Relaxed structures: Pt3Cd on amorphous Al2O3

The learned potential PET-MAD made the oxide and the electrode by melting and quenching. DFT then relaxed the atoms toward forces of 0.1 eV/Å.

A periodic stack of oxide and electrode (Al58Cd18O87Pt55), relaxed in r2SCAN:
218
Lattice="10.5 0 0 0 10.5 0 0 0 27.1852" pbc="T T T"
O 10.078 10.217 0.071
O 7.584 8.622 0.173
Al 9.986 3.452 0.461
O 1.823 6.125 0.662
O 7.013 6.011 0.774
Al 0.177 6.479 0.811
O 9.095 2.004 1.128
O 1.271 3.326 1.115
O 4.069 4.706 1.23
O 4.41 1.798 1.284
O 6.557 3.519 1.383
O 9.845 5.022 1.441
O 2.413 9.603 1.397
Al 7.314 1.906 1.46
O 6.659 0.27 1.633
Al 9.916 0.504 1.649
Al 4.901 10.444 1.56
O 5.478 8.629 1.946
Al 7.239 9.099 1.893
Al 4.91 3.329 2.016
Al 2.759 5.605 2.008
O 0.138 7.86 1.999
O 0.867 1.127 2.315
Al 1.768 8.389 2.471
Al 7.003 6.036 2.568
O 8.843 9.92 2.701
Al 1.37 2.931 2.849
O 3.033 7.224 2.755
O 7.823 7.613 2.8
Al 2.372 0.381 2.947
O 4.121 0.017 3.166
Al 9.565 4.777 3.18
Al 4.691 7.671 3.221
O 7.635 2.03 3.302
O 2.115 4.656 3.385
O 7.852 4.735 3.387
O 5.463 6.096 3.363
Al 9.454 7.931 3.381
O 10.355 3.316 3.715
O 5.303 3.405 3.718
O 2.529 1.984 3.785
O 1.53 9.526 3.837
O 9.977 6.266 3.911
Al 8.091 0.537 4.121
Al 7.155 3.414 4.435
Al 4.831 4.72 4.831
O 4.779 8.532 4.752
Al 4.932 10.312 4.754
O 6.643 10.485 4.808
O 9.732 0.653 4.868
O 9.897 8.389 5.066
Al 10.029 2.381 5.224
Al 2.263 5.126 5.188
O 3.739 6.106 5.223
Al 0.397 9.825 5.23
Al 2.755 2.147 5.53
O 8.425 2.89 5.652
O 3.395 3.783 5.694
O 6.327 4.491 5.708
Al 9.976 6.628 5.673
O 3.719 0.642 5.825
O 1.065 2.496 6.063
O 1.045 5.971 6.082
Al 4.396 7.48 6.113
O 8.532 6.14 6.376
O 1.327 10.207 6.612
Al 7.013 5.612 6.963
O 5.722 6.846 7.019
O 3.163 8.302 6.957
Al 3.032 10.06 7.229
Cd 7.865 2.568 7.867
Pt 7.612 10.313 8.051
Cd 1.583 7.151 8.159
Cd 0.752 2.526 8.286
Cd 4.368 4.828 8.584
Pt 5.113 10.375 8.613
Pt 0.889 9.913 8.737
Cd 5.636 7.709 9.119
Pt 6.976 4.752 9.309
Pt 9.295 6.118 9.289
Pt 2.948 1.256 9.414
Pt 9.119 8.747 9.529
Pt 9.369 0.915 9.749
Cd 5.576 2.297 9.745
Pt 1.149 4.867 9.769
Pt 3.16 9.202 10.042
Pt 9.32 3.587 10.08
Pt 3.247 6.551 10.404
Pt 6.907 9.898 10.629
Pt 0.566 7.372 10.733
Pt 3.341 3.709 10.773
Pt 1.07 2.257 11.009
Pt 7.505 7.116 11.022
Pt 0.659 10.027 11.267
Pt 7.677 1.892 11.527
Pt 5.304 5.433 11.657
Pt 5.044 8.303 11.839
Pt 7.708 4.552 12.051
Cd 3.423 0.432 12.298
Pt 5.22 2.757 12.461
Pt 2.283 8.238 12.498
Cd 1.635 5.385 12.57
Cd 8.779 9.623 12.586
Pt 6.111 0.229 12.945
Pt 9.894 3.372 12.861
Cd 9.457 6.545 12.874
Pt 2.619 2.937 13.262
Pt 0.701 1.078 13.394
Pt 6.853 7.483 13.611
Pt 4.088 6.631 13.718
Pt 7.373 2.483 14.114
Pt 4.71 9.192 14.595
Pt 2.109 9.721 14.631
Pt 7.611 5.175 14.717
Pt 0.813 7.333 14.692
Cd 5.065 4.156 14.827
Pt 10.006 9.88 14.973
Pt 10.289 4.855 15.061
Pt 2.494 4.959 15.208
Pt 7.374 9.734 15.158
Pt 9.8 2.188 15.303
Pt 5.415 1.124 15.411
Pt 3.081 2.273 15.79
Pt 5.864 6.703 16.031
Cd 8.751 7.335 15.963
Pt 3.285 7.522 16.131
Pt 7.764 3.33 16.589
Pt 0.984 0.833 16.875
Pt 3.512 10.191 16.852
Pt 1.125 3.48 17.113
Pt 1.009 8.761 17.099
Pt 1.105 6.093 17.222
Pt 5.206 2.954 17.388
Pt 8.989 9.725 17.436
Pt 7.041 0.975 17.509
Cd 5.96 9.003 17.465
Pt 3.852 5.288 17.668
Pt 9.408 4.788 18.06
Cd 9.476 1.96 18.343
Cd 6.616 5.252 18.254
Cd 2.938 1.753 18.57
Cd 9.791 7.445 18.794
Cd 2.79 7.647 18.852
Al 3.757 4.55 19.867
O 2.921 3.108 20.315
Al 8.859 4.373 20.467
O 7.159 5.043 20.532
O 3.666 8.607 20.603
O 8.336 2.489 20.782
O 6.708 10.087 20.788
O 9.272 8.169 20.864
O 0.071 3.526 21.101
O 1.399 7.075 21.1
O 6.184 7.672 21.231
Al 5.155 9.218 21.218
O 4.3 5.35 21.347
Al 7.696 8.666 21.279
Al 7.18 1.245 21.383
Al 5.984 5.9 21.445
O 0.788 1.211 21.519
Al 1.752 2.878 21.571
Al 9.721 1.974 21.838
Al 10.327 7.127 21.81
O 9.488 5.575 21.85
Al 2.665 7.95 21.893
O 5.832 1.906 22.155
O 8.62 0.585 22.405
O 2.813 1.817 22.748
O 1.827 4.384 22.741
O 4.656 9.927 22.702
Al 1.7 0.478 22.806
Al 0.027 4.47 22.814
O 1.828 9.236 22.764
O 7.755 8.57 23.066
Al 4.474 2.11 23.168
O 6.332 5.852 23.241
O 3.389 7.04 23.239
Al 3.326 5.191 23.266
O 9.973 2.851 23.365
O 4.557 3.849 23.573
O 0.051 7.412 23.641
Al 8.46 10.065 23.833
Al 6.685 7.455 23.903
Al 6.119 4.343 24.192
O 0.81 0.247 24.334
O 7.401 3.163 24.339
Al 0.919 8.902 24.288
Al 5.282 10.078 24.277
O 9.834 5.004 24.478
O 6.953 0.007 24.614
O 5.331 8.316 24.695
O 4.728 1.236 24.764
Al 9.245 3.314 24.919
Al 9.473 6.639 24.908
O 9.519 9.191 24.964
O 3.24 5.585 25.117
Al 3.715 7.348 25.082
Al 7.238 1.624 25.237
O 8.975 1.39 25.289
O 7.659 6.937 25.299
O 2.357 8.642 25.538
Al 0.115 0.92 25.83
O 5.83 4.622 25.932
O 0.329 2.816 26.082
O 3.567 3.152 26.365
Al 4.137 5.002 26.539
O 1.855 0.906 26.588
Al 4.679 1.673 26.585
O 8.627 3.947 26.57
O 4.733 6.881 26.623
O 9.97 7.207 26.563
Al 9.181 8.829 26.639
O 6.474 1.872 26.757
Al 1.973 2.654 26.824
Al 6.489 7.253 26.776
Al 2.687 9.87 26.854
O 4.393 10.34 26.959
Al 7.064 4.416 27.159

A periodic stack of oxide and electrode (Al58Cd18O87Pt55), relaxed in r2SCAN:
218
Lattice="10.5 0 0 0 10.5 0 0 0 28.1468" pbc="T T T"
O 6.181 4.016 0.357
O 8.936 4.97 0.423
Al 2.814 6.284 0.406
Al 0.228 0.912 0.53
Al 5.739 2.294 0.533
O 6.423 6.529 0.555
O 3.966 1.839 0.685
Al 3.482 0.09 0.849
O 2.825 4.599 0.791
O 1.652 10.281 0.932
Al 2.636 2.975 1.048
O 0.951 6.558 1.052
Al 1.099 8.381 1.153
Al 7.393 5.238 1.322
Al 5.594 8.037 1.271
O 9.711 8.72 1.392
Al 10.087 5.678 1.594
O 4.046 7.064 1.669
O 4.858 9.818 1.686
O 10.076 1.582 2.022
O 6.196 1.777 2.163
O 8.662 6.525 2.365
Al 6.224 0.012 2.728
O 6.562 8.154 2.733
O 8.008 10.22 2.716
O 2.256 2.702 2.79
O 0.195 4.528 2.764
O 1.903 8.267 2.777
Al 8.436 8.433 2.822
O 7.252 4.531 2.914
Al 0.474 2.804 2.985
Al 3.237 7.037 3.274
Al 6.54 3.007 3.454
Al 9.145 0.881 3.552
O 2.645 5.443 3.798
Al 7.994 5.925 3.999
O 7.808 2.023 4.199
O 4.931 3.368 4.198
Al 3.027 3.653 4.214
Al 1.007 8.793 4.184
O 10.147 9.909 4.302
O 5.758 10.057 4.343
O 10.366 1.983 4.383
Al 0.742 5.373 4.413
O 8.315 7.808 4.511
Al 6.021 8.101 4.522
O 4.179 7.809 4.619
O 9.417 5.263 4.817
O 6.357 6.282 4.782
O 0.802 7.158 4.876
O 2.184 9.657 5.146
O 1.416 3.858 5.184
O 3.329 2.19 5.663
Al 0.433 2.566 5.929
Al 4.954 2.903 5.978
O 7.354 3.965 5.999
Al 3.339 8.557 6.03
Al 2.694 0.605 6.067
Al 7.936 2.225 6.053
Al 5.849 10.38 6.081
Al 10.076 10.287 6.171
O 8.569 0.576 6.272
Al 6.367 5.376 6.326
Al 8.193 7.939 6.323
O 6.58 8.728 6.266
O 6.127 1.624 6.358
Al 9.053 4.883 6.546
O 0.985 0.958 6.57
O 4.124 10.098 6.592
O 9.5 3.13 6.718
O 4.879 4.5 6.733
Al 0.695 7.276 6.738
O 9.865 8.575 6.747
O 7.867 6.281 6.916
O 0.085 5.689 7.099
O 2.322 7.692 7.08
Cd 0.971 4.621 8.824
Cd 4.472 4.46 8.936
Cd 6.775 0.354 9.608
Cd 1.574 1.633 9.896
Pt 6.732 3.001 10.01
Pt 9.423 2.969 9.98
Pt 6.684 5.69 10.026
Pt 9.296 5.696 10.036
Pt 9.633 0.299 10.135
Pt 6.705 8.243 10.294
Pt 9.682 8.2 10.396
Pt 4.319 9.577 10.442
Pt 4.337 1.891 10.508
Pt 4.348 6.903 10.63
Pt 1.536 9.47 10.625
Pt 1.49 6.752 10.69
Pt 2.602 3.98 10.762
Pt 5.074 4.397 11.745
Pt 8.154 1.628 12.028
Cd 0.185 4.517 12.008
Pt 7.986 4.253 12.069
Pt 8.187 9.514 12.196
Pt 5.771 0.51 12.307
Pt 8.23 6.878 12.279
Pt 2.988 0.504 12.407
Cd 0.233 0.666 12.606
Pt 2.982 8.198 12.563
Pt 2.639 5.479 12.94
Cd 5.814 8.049 12.934
Cd 0.408 7.43 13.219
Pt 1.833 2.813 13.399
Pt 4.449 2.581 13.487
Pt 6.44 5.475 13.844
Pt 9.642 2.912 13.967
Pt 6.987 2.795 14.098
Pt 9.572 9.539 14.463
Pt 1.746 9.654 14.479
Pt 4.391 9.845 14.517
Pt 7.015 10.318 14.547
Pt 4 6.813 14.719
Pt 0.569 5.009 14.841
Cd 8.646 6.833 15.005
Pt 3.454 4.224 15.237
Pt 2.967 1.461 15.522
Cd 0.213 1.157 15.888
Pt 5.996 7.974 15.938
Pt 5.515 2.631 16.287
Cd 8.32 4.109 16.276
Pt 8.017 1.396 16.45
Pt 5.706 5.286 16.361
Pt 0.455 8.631 16.641
Pt 2.222 6.282 16.662
Cd 3.203 8.837 16.701
Pt 8.257 9.198 16.736
Pt 1.402 3.468 16.85
Pt 5.651 10.432 16.97
Pt 10.179 5.91 17.294
Pt 7.567 6.639 17.652
Pt 3.771 4.242 18.032
Pt 3.868 1.539 18.101
Pt 9.793 2.724 18.277
Cd 4.582 6.925 18.351
Cd 1.552 10.388 18.524
Pt 9.345 0.208 18.72
Cd 6.93 2.011 18.9
Pt 9.508 8.01 18.871
Pt 6.285 4.795 19.129
Pt 4.301 9.587 19.111
Cd 1.558 5.312 19.182
Cd 6.981 9.066 19.238
Pt 1.813 2.552 19.405
Cd 8.926 5.04 19.619
Pt 4.62 2.903 20.142
Al 10.215 0.904 20.904
O 3.426 8.821 21.005
O 0.471 5.13 21.115
O 0.747 2.298 21.226
O 6.48 7.459 21.246
Al 6.034 5.465 21.457
O 0.495 9.817 21.496
Al 4.839 8.038 21.728
O 5.22 3.805 22.01
O 4.424 6.237 21.978
Al 2.049 9.235 21.972
Al 0.351 6.498 22.201
O 9.468 7.579 22.164
O 9.076 0.648 22.267
Al 0.574 3.684 22.409
Al 7.72 7.418 22.496
Al 9.53 9.452 22.636
O 1.697 7.609 22.691
O 6.65 1.203 22.927
Al 3.777 4.804 22.881
O 2.363 3.652 22.996
O 5.197 9.23 22.994
O 7.129 5.844 23.092
O 9.736 2.989 23.324
O 7.875 8.947 23.336
Al 5.634 2.575 23.427
O 2.435 10.231 23.419
Al 8.362 1.913 23.475
O 0.355 5.357 23.524
Al 6.787 10.209 23.885
O 4.239 1.414 24.098
Al 4.153 10.058 24.14
O 7.16 3.243 24.16
O 10.366 9.623 24.21
O 4.556 3.848 24.254
O 3.256 5.89 24.349
Al 2.321 7.319 24.326
Al 3.043 2.7 24.404
Al 1.196 0.232 24.586
Al 7.248 4.911 24.618
O 8.109 0.733 24.97
O 1.488 1.882 25.091
Al 10.462 5.643 25.136
O 3.329 8.575 25.099
O 0.827 7.202 25.343
O 5.683 9.992 25.297
Al 4.087 4.974 25.611
O 8.727 5.365 25.557
Al 10.438 8.702 25.719
O 5.973 5.215 25.871
O 3.004 3.577 26.061
O 1.259 9.869 26.206
O 0.435 4.53 26.443
Al 1.396 3.046 26.485
Al 8.191 1.278 26.625
Al 2.749 9.039 26.677
O 9.203 8.232 26.761
O 8.985 2.723 26.892
Al 9.222 4.36 26.959
Al 5.772 10.141 27.014
O 3.995 5.987 27.152
O 6.497 1.244 27.427
O 4.016 10.047 27.377
Al 5.621 5.468 27.569
O 9.271 0.283 27.763
O 2.318 7.985 27.962
O 1.283 2.295 28.11
O 6.772 9.092 28.117
Al 8.635 9.127 28.095

A periodic stack of oxide and electrode (Al58Cd18O87Pt55), relaxed in r2SCAN:
218
Lattice="10.5 0 0 0 10.5 0 0 0 27.8085" pbc="T T T"
O 4.413 5.49 0.035
O 4.93 2.492 0.143
O 0.023 7.54 0.157
O 6.469 0.157 0.253
O 7.213 3.993 0.271
Al 6.243 8.945 0.312
Al 5.505 4.151 0.461
O 0.772 1.874 0.812
O 7.892 8.357 0.82
Al 1.016 3.652 1.015
O 4.703 8.765 1.109
Al 6.095 1.486 1.238
Al 2.973 5.569 1.192
O 0.781 9.775 1.251
Al 8.256 3.716 1.634
O 1.758 6.74 1.819
O 2.603 3.875 1.893
O 10.018 4.138 1.907
Al 0.566 8.05 1.887
O 7.705 2.01 2.111
Al 1.075 0.747 2.197
O 5.237 4.121 2.246
O 6.37 7.181 2.614
O 9.6 7.217 2.646
Al 4.792 7.97 2.612
Al 7.985 7.971 2.627
O 5.016 1.5 2.688
O 3.917 6.424 2.741
Al 3.839 2.968 2.819
O 7.879 5.017 2.769
O 2.575 1.087 3.023
Al 6.159 5.446 3.003
O 10.184 0.807 3.283
Al 8.399 0.861 3.299
Al 9.69 5.475 3.285
O 7.847 9.662 3.34
Al 2.28 6.709 3.54
Al 4.052 0.363 3.688
O 1.428 8.329 3.743
O 4.546 9.136 3.968
O 0.864 5.644 4.053
O 3.464 3.326 4.547
O 6.003 5.345 4.717
O 7.947 7.45 4.753
O 9.076 4.942 5.016
Al 10.319 0.795 5.095
O 8.447 1.27 5.087
Al 8.004 9.153 5.127
O 0.379 2.489 5.245
O 2.997 6.234 5.211
Al 0.812 8.835 5.341
O 4.29 0.879 5.367
O 9.699 9.573 5.409
Al 7.579 5.892 5.466
Al 1.964 3.186 5.599
O 1.404 0.011 5.743
Al 4.634 5.849 5.786
Al 1.321 5.998 5.757
Al 5.074 9.003 5.801
Al 4.505 2.638 5.999
O 6.651 9.781 6.031
Al 9.873 3.759 6.053
O 5.355 7.344 6.312
O 0.813 7.482 6.445
O 1.017 4.465 6.507
Al 2.918 0.449 6.64
O 6.187 2.452 6.737
Al 7.745 1.51 6.775
O 2.869 2.271 6.771
O 4.652 4.358 6.761
O 3.642 9.337 6.797
O 7.265 5.436 7.109
O 8.851 2.919 7.165
Al 6.261 4.09 7.642
Cd 6.349 7.217 8.461
Cd 5.679 0.217 8.81
Cd 0.912 7.18 8.758
Cd 0.389 10.169 8.76
Pt 3.672 8.753 8.883
Pt 8.301 0.428 9.074
Pt 2.889 0.844 9.268
Pt 8.352 3.123 9.327
Pt 3.566 3.507 9.323
Pt 3.567 6.16 9.271
Pt 8.892 8.188 9.424
Cd 0.62 2.527 9.459
Pt 9.299 5.61 9.84
Pt 5.884 4.86 9.952
Pt 1.435 5.024 10.415
Pt 4.691 7.67 11.087
Cd 2.059 9.092 11.082
Pt 7.056 9.513 11.17
Cd 5.601 2.42 11.302
Pt 7.337 6.823 11.263
Pt 4.492 10.394 11.26
Pt 9.73 9.716 11.352
Pt 2.705 2.544 11.56
Pt 8.263 1.569 11.664
Pt 7.778 4.177 11.696
Pt 3.81 5.122 11.76
Pt 10.358 3.493 11.951
Pt 10.456 6.354 12.186
Pt 0.844 0.93 12.52
Pt 6.203 0.394 13.347
Cd 3.208 7.356 13.434
Pt 8.696 8.012 13.439
Pt 6.021 8.101 13.371
Pt 0.829 8.775 13.405
Pt 3.36 0.726 13.488
Cd 1.791 4.611 13.628
Cd 5.991 5.365 13.565
Pt 4.201 3.291 13.681
Pt 9.034 0.215 13.833
Pt 8.821 5.084 13.987
Cd 7.51 2.603 14.267
Pt 10.445 2.589 14.415
Pt 0.322 6.579 14.869
Pt 4.603 9.506 15.143
Pt 1.363 0.306 15.254
Pt 5 1.601 15.54
Pt 7.393 6.988 15.53
Pt 4.704 6.981 15.819
Cd 7.238 9.846 15.797
Pt 2.231 8.322 15.938
Pt 9.865 9.023 15.86
Pt 4.834 4.318 15.986
Cd 2.292 2.711 16.178
Pt 7.538 4.417 16.273
Pt 2.364 5.503 16.337
Pt 10.277 4.278 16.424
Pt 9.617 1.298 16.471
Pt 3.366 0.089 17.249
Pt 7.077 1.759 17.274
Pt 0.337 6.997 17.439
Pt 8.211 8.12 17.86
Cd 0.908 9.911 18.113
Pt 3.619 7.893 18.224
Cd 4.405 2.269 18.407
Pt 3.966 4.99 18.403
Pt 8.8 5.558 18.445
Cd 6.069 6.739 18.486
Cd 5.827 9.943 18.49
Pt 8.778 0.08 18.609
Pt 9.279 2.832 18.62
Pt 6.456 4.072 18.641
Cd 1.102 4.69 18.838
Pt 9.91 7.922 19.711
O 3.902 7.947 20.584
Al 7.662 4.085 20.711
O 5.588 0.001 20.809
O 9.12 3.124 20.75
O 2.064 5.26 20.884
O 1.163 7.982 21.036
Al 2.573 6.923 21.13
O 1.157 2.51 21.53
Al 4.386 9.404 21.481
O 2.841 10.388 21.637
O 0.024 0.157 21.772
Al 6.517 1.118 21.802
Al 9.902 1.948 21.838
O 6.464 2.989 21.76
O 7.873 5.573 21.77
Al 9.145 6.868 21.793
Al 1.31 9.493 21.869
O 8.217 0.907 21.998
O 3.553 2.893 21.978
Al 2.032 3.966 22.023
Al 2.439 1.488 22.267
O 8.497 8.389 22.274
Al 5.015 3.675 22.479
O 5.203 5.424 22.617
Al 9.037 9.973 22.577
O 2.765 6.869 22.956
O 4.737 8.784 23.13
O 10.191 6.397 23.207
Al 6.91 5.62 23.259
O 5.759 0.816 23.386
O 9.949 2.59 23.523
Al 4.494 6.959 23.602
O 1.16 9.003 23.565
O 2.062 4.081 23.819
Al 1.205 7.246 23.791
O 1.831 1.23 23.894
O 6.318 6.995 24.142
O 5.045 3.428 24.294
O 9.454 10.302 24.268
O 8.045 4.832 24.372
Al 5.176 9.891 24.578
Al 5.919 1.944 24.738
Al 8.846 3.251 24.708
Al 0.734 10.46 24.684
Al 1.019 2.77 24.831
Al 3.483 4.24 24.943
Al 9.683 5.819 24.937
O 4.033 5.953 25.149
O 7.666 1.941 25.229
O 6.939 9.575 25.209
O 0.819 6.587 25.395
O 10.187 4.125 25.498
Al 7.082 7.804 25.457
Al 8.34 0.209 25.576
O 4.832 0.928 25.642
O 4.156 8.812 25.643
O 0.366 1.43 25.886
O 8.714 7.277 25.867
O 2.828 3.007 26.014
O 1.219 9.539 26.142
Al 4.377 6.947 26.642
Al 3.749 1.699 26.82
Al 2.849 9.255 26.756
O 6.048 7.586 26.874
O 9.264 10.099 26.968
Al 1.227 6.615 27.106
O 2.772 7.5 27.25
Al 9.144 8.357 27.349
Al 0.681 0.388 27.357
O 2.779 0.4 27.456
O 1.571 5.016 27.775

A periodic stack of oxide and electrode (Al58Cd18O87Pt55), relaxed in r2SCAN:
218
Lattice="10.5 0 0 0 10.5 0 0 0 28.6402" pbc="T T T"
O 7.809 9.719 0.017
Al 3.607 1.384 0.138
O 4.448 2.961 0.067
Al 9.248 5.434 0.319
O 5.559 7.647 0.349
Al 2.143 5.799 0.502
O 4.844 10.479 0.478
O 8.685 3.704 0.586
O 1.099 9.743 0.646
Al 9.698 9.708 0.605
Al 6.06 3.324 0.664
Al 4.082 8.751 0.696
O 0.437 5.333 0.832
Al 6.559 0.093 0.887
O 6.968 1.823 0.853
O 8.102 6.509 0.925
O 9.703 0.93 0.957
O 2.729 7.33 1.181
Al 1.099 0.985 1.356
Al 6.509 6.546 1.482
O 5.679 4.903 1.579
Al 8.704 2.224 1.659
O 2.949 1.425 1.918
O 2.583 4.713 1.936
O 9.469 8.768 2.062
O 0.333 2.615 2.334
Al 0.86 4.317 2.32
O 3.99 9.05 2.502
O 6.74 9.803 2.528
Al 4.194 4.892 2.611
Al 2.976 7.659 2.903
O 0.804 0.188 3.118
O 6.835 7.229 3.141
Al 8 8.612 3.056
O 7.93 2.221 3.206
Al 3.603 2.005 3.441
O 4.249 6.486 3.358
Al 0.166 9.068 3.362
Al 5.232 9.767 3.56
O 4.485 3.575 3.72
O 0.235 4.952 3.735
O 5.046 1.004 3.848
O 1.516 7.982 3.847
Al 0.623 1.749 3.91
Al 6.795 1.621 4.366
O 2.158 2.535 4.399
O 9.2 8.726 4.406
Al 5.626 6.996 4.474
O 5.185 8.633 4.905
O 7.383 0.196 5.176
O 10.117 1.404 5.25
Al 10.068 5.042 5.309
Al 5.072 3.886 5.444
O 5.746 5.519 5.414
O 2.366 5.749 5.391
O 8.45 4.68 5.51
Al 2.213 4.03 5.63
Al 1.495 7.221 5.572
O 6.337 2.709 5.7
O 10.315 6.732 5.908
Al 8.831 0.452 6.044
Al 9.066 7.983 6.027
O 0.561 3.813 6.271
O 7.519 7.273 6.295
O 3.69 3.572 6.419
Al 7.284 5.528 6.405
O 1.714 8.553 6.658
Al 10.439 2.273 6.867
O 9.534 9.504 6.901
Cd 5.347 9.195 7.148
O 8.701 1.896 7.181
O 0.974 0.971 7.396
Al 7.071 2.654 7.41
Al 0.803 9.718 7.628
O 6.957 4.409 7.725
Cd 3.506 3.159 8.636
Cd 2.773 7.376 8.712
Pt 5.65 1.282 8.83
Cd 7.556 9.886 8.838
Pt 1.382 1.666 9.425
Pt 3.913 9.828 9.37
Pt 1.478 5.034 9.585
Pt 5.556 7.752 9.599
Cd 6.639 4.752 9.878
Cd 9.934 7.048 9.959
Pt 1.332 9.514 9.977
Cd 9.841 3.258 10.166
Pt 9.526 0.4 10.408
Pt 7.434 2.142 10.688
Cd 3.938 5.526 10.693
Pt 4.794 2.743 10.987
Pt 7.818 8.458 11.024
Pt 1.808 7.221 11.402
Pt 3.041 0.599 11.543
Pt 2.049 3.159 11.489
Cd 5.815 10.488 11.451
Pt 6.228 6.488 11.892
Pt 0.053 5.135 11.986
Pt 4.143 8.417 11.955
Pt 10.29 8.987 12.143
Pt 8.271 0.22 12.742
Cd 8.087 4.057 12.669
Cd 0.506 1.152 12.784
Pt 8.67 6.825 12.967
Pt 4.957 4.351 13.091
Pt 2.52 5.307 13.181
Pt 6.286 2.074 13.387
Cd 2.123 9.383 13.53
Pt 6.594 8.583 13.594
Pt 3.366 2.233 13.668
Pt 0.68 7.116 13.932
Pt 0.739 3.541 14.031
Pt 4.61 10.379 14.081
Pt 4.292 6.968 14.19
Pt 8.94 2.073 14.496
Pt 6.679 5.719 14.525
Pt 9.215 8.979 14.643
Pt 9.434 5.341 15.067
Pt 7.18 0.186 15.287
Pt 4.443 4.731 15.726
Pt 5.161 2.03 15.774
Pt 2.617 0.241 15.872
Pt 10.471 0.446 15.866
Pt 1.755 5.434 15.907
Pt 2.537 8.053 15.903
Pt 7.469 3.661 16.024
Pt 5.365 8.631 15.991
Pt 2.46 2.864 16.115
Pt 7.752 7.323 16.23
Pt 10.405 7.504 16.506
Pt 10.322 3.331 16.563
Pt 8.489 1.624 17.414
Pt 8.697 9.424 17.437
Pt 6.394 5.484 17.605
Pt 4.177 6.721 17.661
Pt 6.209 0.158 17.778
Pt 1.064 9.395 17.909
Cd 9.137 5.417 17.986
Pt 3.818 9.326 18.039
Pt 3.839 1.528 18.073
Pt 1.139 1.632 18.089
Pt 1.659 6.762 18.28
Cd 6.189 2.889 18.423
Cd 3.041 4.268 18.48
Cd 6.458 8.066 18.663
Cd 9.702 0.299 19.542
Cd 2.409 0.048 20.02
O 9.565 5.766 20.145
Al 0.503 6.882 20.351
O 0.525 8.395 21.225
O 3.596 3.964 21.336
Al 10.108 4.598 21.289
O 0.407 2.986 21.457
O 9.047 0.675 21.702
O 0.984 5.651 21.697
Al 2.238 2.962 21.862
O 2.528 1.212 21.95
O 6.321 5.787 21.988
O 8.661 3.849 22.204
Al 4.728 4.936 22.214
Al 9.529 2.215 22.322
O 8.134 8.247 22.291
Al 8.742 9.78 22.736
Al 1.069 8.606 22.814
O 3.711 6.265 22.94
Al 6.984 7.18 22.91
Al 7.273 4.614 22.992
O 2.767 9.224 22.986
Al 2.016 5.651 23.139
Al 3.312 0.479 23.33
O 5.73 3.799 23.369
O 1.93 3.878 23.393
O 5.672 8.128 23.637
Al 3.861 7.923 23.704
O 10.348 9.612 23.67
O 1.306 7.155 23.823
O 7.526 10.375 23.948
O 3.606 2.068 24.125
O 9.48 2.078 24.094
O 7.69 5.939 24.152
O 4.462 10.257 24.5
Al 6.083 9.603 24.602
Al 5.199 2.664 24.693
Al 2.668 3.517 24.973
O 10.148 5.005 25.101
Al 8.175 1.23 25.182
O 6.564 1.86 25.31
Al 10.186 3.231 25.311
O 2.337 5.389 25.264
Al 0.785 6.421 25.417
O 3.482 7.995 25.419
Al 10.251 9.339 25.41
O 9.866 7.574 25.457
Al 8.662 6.245 25.683
O 1.308 2.58 25.769
O 4.247 3.638 25.841
O 8.838 10.227 26.043
Al 3.949 9.629 26.275
O 1.171 10.012 26.297
O 8.926 2.569 26.407
O 5.731 9.156 26.372
Al 3.194 6.508 26.464
O 7.581 7.457 26.619
O 4.989 6.156 26.66
Al 1.785 1.168 26.778
O 3.506 0.782 26.888
O 1.49 7.071 27.023
O 8.868 5.253 27.213
Al 5.915 7.524 27.175
Al 8.342 8.945 27.193
Al 4.66 4.392 27.364
Al 8.134 3.66 27.489
O 6.44 4.022 27.703
O 9.969 8.655 27.82
Al 1.357 8.772 27.771
O 3.238 8.823 27.775
O 3.136 5.235 27.859
O 1.761 1.669 28.442
